Relaxed point defects in TaCu2TlS4 (Ama2)

Each is one defect in a periodic cell, named by the atoms that it adds and removes. Nearby atoms may have rearranged, and its site needn't be the most stable one. Unless it was free, the lattice is the bulk crystal's, which may come from another functional.

Hf in place of one Ta atom (Cu16HfS32Ta7Tl8, charge -1), loosely relaxed in r2SCAN:
64
Lattice="-7.418 -9.1957 2.7605 7.418 -9.1957 2.7605 0 9.1957 8.2815" pbc="T T T"
Tl 1.621 -3.219 1.28
S -1.605 -3.818 1.438
Hf -5.492 -7.06 2.797
Ta 1.866 -7.144 2.808
Cu -1.762 -1.924 2.79
Tl -1.703 -5.907 3.867
Tl 1.469 -12.727 4.077
S -1.801 -9.331 4.092
S 5.609 -9.304 4.099
S -5.53 -9.067 4.099
S 1.873 -9.071 4.106
Tl 6.094 -5.829 4.08
S -1.722 -13.035 4.209
S 1.658 -5.352 4.202
S -3.663 -1.98 4.158
S 3.722 -1.977 4.175
S 0.046 -1.918 4.248
S -0.016 1.988 4.289
S -5.686 -5.26 4.352
Cu -0.021 0.026 5.501
Cu -1.803 -11.136 5.559
Cu -5.626 -7.264 5.593
Cu 1.75 -7.254 5.551
Ta -1.842 -2.059 5.55
Ta 1.874 2.047 5.581
Tl -5.446 -3.365 6.728
Tl 1.955 -3.385 6.706
S 3.662 -7.282 6.914
S -1.854 -3.853 6.949
S -1.89 -0.141 6.854
S 1.862 0.12 6.88
S 0.017 7.315 6.915
S 0.012 -11.156 7.011
S -3.729 -7.283 6.96
S -0.047 -7.241 7.005
S 5.49 -3.841 6.982
Tl -2.284 3.362 7.015
S 2.051 3.844 6.988
Cu -3.736 -9.232 8.191
Cu -0.028 -9.195 8.243
Cu 3.685 -9.229 8.169
Ta -1.872 -11.262 8.325
Ta 1.847 -7.162 8.298
Cu -1.859 -1.961 8.304
Cu 5.524 -1.94 8.319
Cu 1.963 1.94 8.331
S -1.888 -9.333 9.613
S 1.856 -9.078 9.608
Tl -2.195 -5.796 9.632
S 1.994 -5.348 9.684
S 0.026 -1.951 9.694
S -3.579 1.939 9.675
S 0.058 1.917 9.69
S -3.675 -1.978 9.751
S 3.73 -1.972 9.789
S 3.755 1.972 9.789
Cu 1.955 -7.254 11.039
Cu -3.658 -0.006 10.973
Cu 0.049 -0.017 10.954
Cu 3.74 0.003 11.01
Ta -1.804 -2.051 11.07
Ta 5.632 -2.021 11.074
S 0.043 -7.199 12.419
Cu 0.026 -9.139 13.704

Hf in place of one Ta atom (Cu16HfS32Ta7Tl8, charge +1), relaxed in r2SCAN:
64
Lattice="-7.418 -9.1957 2.7605 7.418 -9.1957 2.7605 0 9.1957 8.2815" pbc="T T T"
Tl 1.627 -3.292 1.361
S -1.64 -3.833 1.451
Ta 1.898 -7.156 2.774
Hf -5.557 -7.001 2.773
Cu -1.766 -1.923 2.783
Tl 5.345 -5.846 4.038
Tl 1.475 -12.622 4.06
S -1.882 -9.3 4.067
S 5.581 -9.328 4.082
S 1.824 -9.081 4.076
S -5.627 -9.019 4.064
Tl -2.189 -5.78 4.059
S -1.804 -13.013 4.202
S 2.07 -5.364 4.18
S 0.045 -1.961 4.225
S 3.724 -1.964 4.194
S -3.654 -1.942 4.162
S 0.041 1.954 4.209
S -5.307 -5.269 4.37
Cu 0.013 0.007 5.446
Cu -1.847 -11.1 5.538
Cu 1.887 -7.254 5.515
Ta -1.833 -2.067 5.548
Cu -5.535 -7.231 5.585
Ta 1.885 2.052 5.572
Tl -5.332 -3.372 6.804
Tl 2.15 -3.406 6.827
S -1.84 -0.133 6.838
S 0.008 -11.151 6.93
S 3.741 -7.283 6.926
S 0.031 -7.232 6.906
S 1.858 0.12 6.866
S -0.023 7.329 6.884
S -3.671 -7.29 6.999
S -1.992 -3.834 6.985
S 5.45 -3.847 6.973
S 2.025 3.839 6.991
Tl -2.149 3.307 7.096
Cu 0.001 -9.186 8.148
Cu -3.713 -9.232 8.233
Cu 3.725 -9.209 8.187
Ta -1.837 -11.272 8.3
Ta 1.879 -7.147 8.261
Cu -1.938 -1.928 8.305
Cu 5.491 -1.936 8.303
Cu 1.91 1.943 8.32
S -1.833 -9.337 9.588
S 1.855 -9.069 9.561
Tl -2.093 -5.855 9.707
S 2.011 -5.36 9.681
S -3.746 -1.944 9.749
S -0.038 -1.9 9.682
S -3.648 1.928 9.665
S 3.762 1.858 9.723
S 0.05 1.992 9.697
S 3.701 -2.026 9.78
Cu -0.04 0.049 10.935
Cu 1.894 -7.254 11.016
Cu 3.682 -0.066 11.004
Cu -3.77 0.012 10.988
Ta 5.604 -2.059 11.066
Ta -1.873 -2.033 11.057
S -0.001 -7.216 12.347
Cu -0.055 -9.108 13.64

Hf in place of one Ta atom (Cu16HfS32Ta7Tl8, atomic moments summing to 0.8 μB), loosely relaxed in r2SCAN:
64
Lattice="-7.418 -9.1957 2.7605 7.418 -9.1957 2.7605 0 9.1957 8.2815" pbc="T T T"
Tl 1.638 -3.31 1.319
S -1.597 -3.828 1.44
Ta 1.871 -7.163 2.795
Hf -5.497 -7.012 2.791
Cu -1.748 -1.933 2.787
Tl -1.588 -5.867 3.945
Tl 1.445 -12.687 4.109
S -1.817 -9.33 4.076
S 5.622 -9.318 4.095
S 1.868 -9.09 4.096
S -5.559 -9.035 4.075
S -3.661 -1.946 4.14
S -1.759 -13.037 4.208
Tl 6.048 -5.791 4.165
S 1.681 -5.366 4.185
S 3.717 -1.957 4.167
S 0.044 -1.957 4.257
S -0.03 1.974 4.296
S -5.728 -5.254 4.361
Cu 1.755 -7.265 5.536
Ta -1.856 -2.06 5.543
Cu -0.003 0 5.5
Cu -1.814 -11.129 5.552
Cu -5.668 -7.254 5.59
Ta 1.869 2.058 5.581
Tl -5.256 -3.378 6.785
Tl 2.172 -3.444 6.756
S -1.875 -0.139 6.843
S -3.749 -7.268 6.933
S 3.664 -7.261 6.899
S 1.874 0.126 6.867
S 0.002 7.316 6.891
S 0.002 -11.152 6.995
S -0.046 -7.246 6.986
S -1.984 -3.842 6.959
S 5.42 -3.831 6.974
S 2.05 3.845 6.992
Tl -2.26 3.356 7.072
Cu -3.734 -9.209 8.178
Cu -0.026 -9.192 8.232
Cu 3.703 -9.201 8.159
Ta -1.879 -11.25 8.312
Ta 1.848 -7.153 8.282
Cu -1.913 -1.95 8.309
Cu 5.499 -1.932 8.313
Cu 1.968 1.941 8.329
S -1.885 -9.325 9.604
S 1.867 -9.072 9.585
Tl -2.153 -5.833 9.648
S 1.992 -5.354 9.688
S -0.007 -1.967 9.68
S 0.061 1.902 9.678
S -3.585 1.959 9.68
S -3.709 -1.951 9.764
S 3.726 -1.98 9.799
S 3.764 1.951 9.778
Cu 0.037 -0.031 10.94
Cu 1.954 -7.259 11.034
Cu -3.689 0.017 10.988
Cu 3.742 -0.006 11.011
Ta -1.825 -2.06 11.066
Ta 5.633 -2.041 11.072
S 0.056 -7.226 12.39
Cu 0.009 -9.136 13.677
